Relaxed crystal structures

Mg2Ti4O9 (P-3c1), relaxed in r2SCAN:
{"group": "P-3c1", "cell": {"a": 5.089, "c": 13.687}, "sites": [["Mg", "4c", 0, 0, 0.1473], ["Ti", "4d", "1/3", "2/3", 0.0172], ["Ti", "4d", "1/3", "2/3", 0.3144], ["O", "6f", 0.319, 0, 0.25], ["O", "12g", 0.0219, 0.3681, 0.9176]]}

Mg2Ti4O9 (P-3), relaxed in r2SCAN:
{"group": "P-3", "cell": {"a": 5.062, "c": 13.942}, "sites": [["Mg", "2c", 0, 0, 0.1441], ["Mg", "2d", "1/3", "2/3", 0.8133], ["Ti", "2d", "1/3", "2/3", 0.0228], ["Ti", "2c", 0, 0, 0.3487], ["Ti", "2d", "1/3", "2/3", 0.3104], ["Ti", "2d", "1/3", "2/3", 0.5145], ["O", "6g", 0.3716, 0.3542, 0.0796], ["O", "6g", 0.2979, -0.0169, 0.2526], ["O", "6g", 0.0277, 0.6701, 0.4159]]}
